Relaxed crystal structures

ScNiSi (P-62m), relaxed in r2SCAN:
{"group": "P-62m", "cell": {"a": 6.483, "c": 3.574}, "sites": [["Sc", "3f", 0.4099, 0, 0], ["Ni", "1a", 0, 0, 0], ["Ni", "2d", "1/3", "2/3", 0.5], ["Si", "3g", 0.7517, 0, 0.5]]}

Ti3Ni3Si2B (P-62m), relaxed in r2SCAN:
{"group": "P-62m", "cell": {"a": 5.96, "c": 3.541}, "sites": [["Ti", "3f", 0.3957, 0, 0], ["B", "1a", 0, 0, 0], ["Si", "2d", "1/3", "2/3", 0.5], ["Ni", "3g", 0.7627, 0, 0.5]]}

TaCoSi (P-62m), no spin, relaxed in r2SCAN:
{"group": "P-62m", "cell": {"a": 6.128, "c": 3.635}, "sites": [["Ta", "3f", 0.4184, 0, 0], ["Si", "1a", 0, 0, 0], ["Si", "2d", "1/3", "2/3", 0.5], ["Co", "3g", 0.7521, 0, 0.5]]}

TaNiSi (Pnma), no spin, relaxed in r2SCAN:
{"group": "Pnma", "cell": {"a": 6.18, "b": 3.668, "c": 7.011}, "sites": [["Ta", "4c", 0.0163, 0.25, 0.1769], ["Ni", "4c", 0.1562, 0.25, 0.5704], ["Si", "4c", 0.7828, 0.25, 0.6144]]}
